Relaxed crystal structures

Eu2(CN2)F2 (P-3m1), relaxed in r2SCAN:
{"group": "P-3m1", "cell": {"a": 4.012, "c": 8.296}, "sites": [["Eu", "2d", "1/3", "2/3", 0.2944], ["C", "1a", 0, 0, 0], ["N", "2c", 0, 0, 0.1486], ["F", "2d", "1/3", "2/3", 0.5948]]}

Y3CNF2 (R3m), relaxed in r2SCAN:
{"group": "R3m", "cell": {"a": 3.599, "c": 27.626}, "sites": [["Y", "3a", 0, 0, 0], ["Y", "3a", 0, 0, 0.7678], ["Y", "3a", 0, 0, 0.2347], ["C", "3a", 0, 0, 0.6163], ["N", "3a", 0, 0, 0.3933], ["F", "3a", 0, 0, 0.1397], ["F", "3a", 0, 0, 0.8586]]}

Y3CNF2 (P2/m), relaxed in r2SCAN:
{"group": "P2/m", "cell": {"a": 6.212, "b": 3.592, "c": 9.469, "beta": 102.7}, "sites": [["Y", "1a", 0, 0, 0], ["Y", "1e", 0.5, 0.5, 0], ["Y", "2m", 0.7637, 0, 0.2975], ["Y", "2n", 0.2676, 0.5, 0.3007], ["C", "2m", 0.3857, 0, 0.1622], ["N", "2n", 0.8892, 0.5, 0.1651], ["F", "2m", 0.1353, 0, 0.4202], ["F", "2n", 0.6458, 0.5, 0.4214]]}

Y3CNF2 (P21/m), relaxed in r2SCAN:
{"group": "P2_1/m", "cell": {"a": 6.215, "b": 3.591, "c": 9.464, "beta": 102.53}, "sites": [["Y", "2e", 0.2525, 0.25, 1.0005], ["Y", "2e", 0.0138, 0.25, 0.2976], ["Y", "2e", 0.4808, 0.25, 0.6992], ["C", "2e", 0.6394, 0.25, 0.1622], ["N", "2e", 0.8629, 0.25, 0.8343], ["F", "2e", 0.3846, 0.25, 0.4222], ["F", "2e", 0.1029, 0.25, 0.5802]]}

La3CNF2 (P21/m), relaxed in r2SCAN:
{"group": "P2_1/m", "cell": {"a": 6.697, "b": 3.889, "c": 10.124, "beta": 102.64}, "sites": [["La", "2e", 0.2511, 0.25, -0.0015], ["La", "2e", 0.0191, 0.25, 0.3053], ["La", "2e", 0.4833, 0.25, 0.6954], ["C", "2e", 0.643, 0.25, 0.16], ["N", "2e", 0.8594, 0.25, 0.8217], ["F", "2e", 0.3934, 0.25, 0.4226], ["F", "2e", 0.1089, 0.25, 0.576]]}

Y3CNF2 (R-3m), relaxed in r2SCAN:
{"group": "R-3m", "cell": {"a": 3.601, "c": 55.242}, "sites": [["Y", "6c", 0, 0, 0.6914], ["Y", "6c", 0, 0, 0.4248], ["Y", "6c", 0, 0, 0.8087], ["C", "3a", 0, 0, 0], ["C", "3b", 0, 0, 0.5], ["N", "6c", 0, 0, 0.1113], ["F", "6c", 0, 0, 0.3783], ["F", "6c", 0, 0, 0.7377]]}

Th3C2NF (R-3m), relaxed in r2SCAN:
{"group": "R-3m", "cell": {"a": 3.93, "c": 56.924}, "sites": [["Th", "6c", 0, 0, 0.1326], ["Th", "6c", 0, 0, 0.7458], ["Th", "6c", 0, 0, 0.3598], ["C", "6c", 0, 0, 0.448], ["C", "6c", 0, 0, 0.062], ["N", "6c", 0, 0, 0.6836], ["F", "6c", 0, 0, 0.8214]]}

Y3CNF2 (R3m), relaxed in HSE06:
{"group": "R3m", "cell": {"a": 3.586, "c": 27.809}, "sites": [["Y", "3a", 0, 0, 0], ["Y", "3a", 0, 0, 0.767], ["Y", "3a", 0, 0, 0.2358], ["C", "3a", 0, 0, 0.6168], ["N", "3a", 0, 0, 0.393], ["F", "3a", 0, 0, 0.1386], ["F", "3a", 0, 0, 0.8595]]}
